Relaxed structures from a DFT study of rutile TiO2 with 1 Sn for Ti in 8 formula units; (110) film clamped to the lattice of RuO2

They can include metastable forms, forms that only their symmetry keeps from distorting, and reference structures, such as a clean host or a free molecule. Many lattices were held, and may come from another functional. Learned potentials proposed many of the starting structures, and made any amorphous part.

A crystal, started in the rutile structure (SnTi7O16), relaxed in PBEsol while clamped as a (110) film:
{"group": "Cm", "cell": {"a": 13.96, "b": 6.331, "c": 6.474, "beta": 117.57}, "sites": [["O", "2a", 0.245, 0, 0.5503], ["O", "2a", 0.2456, 0, 0.9379], ["O", "2a", 0.2529, 0.5, 0.0524], ["O", "2a", 0.2539, 0.5, 0.4564], ["O", "2a", 0.4895, 0, 0.7893], ["O", "2a", 0.4906, 0, 0.1931], ["O", "2a", 0.4981, 0.5, 0.6944], ["O", "2a", 0.4981, 0.5, 0.3067], ["O", "4b", 0.1216, 0.1859, 0.1221], ["O", "4b", 0.1216, 0.306, 0.6227], ["O", "4b", 0.3702, 0.1951, 0.3696], ["O", "4b", 0.3732, 0.3048, 0.8753], ["Sn", "2a", 0.1216, 0.5, 0.1227], ["Ti", "2a", 0.1211, 0, 0.616], ["Ti", "2a", 0.245, 0.5, 0.7585], ["Ti", "2a", 0.2482, 0, 0.2294], ["Ti", "2a", 0.3663, 0, 0.8429], ["Ti", "2a", 0.3768, 0.5, 0.4023], ["Ti", "2a", 0.4923, 0.5, 0.0062], ["Ti", "2a", 0.4948, 0, 0.4836]]}

A crystal, started in the rutile structure (SnTi7O16), relaxed in r2SCAN+rVV10 while clamped as a (110) film:
{"group": "C2/m", "cell": {"a": 13.994, "b": 6.323, "c": 6.45, "beta": 117.4}, "sites": [["O", "4g", 0, 0.1867, 0], ["O", "4h", 0, 0.3057, 0.5], ["O", "4i", 0.1238, 0, 0.8163], ["O", "4i", 0.1239, 0, 0.4283], ["O", "4i", 0.1305, 0.5, 0.9295], ["O", "4i", 0.1316, 0.5, 0.3325], ["O", "8j", 0.2486, 0.1952, 0.2473], ["Sn", "2b", 0, 0.5, 0], ["Ti", "2c", 0, 0, 0.5], ["Ti", "4i", 0.1254, 0.5, 0.636], ["Ti", "4i", 0.1275, 0, 0.1136], ["Ti", "4i", 0.2452, 0, 0.724]]}

A crystal, started in the rutile structure (SnTi7O16), relaxed in LDA while clamped as a (110) film:
{"group": "C2/m", "cell": {"a": 13.869, "b": 6.265, "c": 6.402, "beta": 117.44}, "sites": [["O", "4g", 0, 0.1858, 0], ["O", "4h", 0, 0.306, 0.5], ["O", "4i", 0.1233, 0, 0.4269], ["O", "4i", 0.124, 0, 0.816], ["O", "4i", 0.1318, 0.5, 0.9307], ["O", "4i", 0.1321, 0.5, 0.334], ["O", "8j", 0.2485, 0.1953, 0.2476], ["Sn", "2b", 0, 0.5, 0], ["Ti", "2c", 0, 0, 0.5], ["Ti", "4i", 0.1251, 0.5, 0.6347], ["Ti", "4i", 0.128, 0, 0.1152], ["Ti", "4i", 0.2445, 0, 0.7244]]}
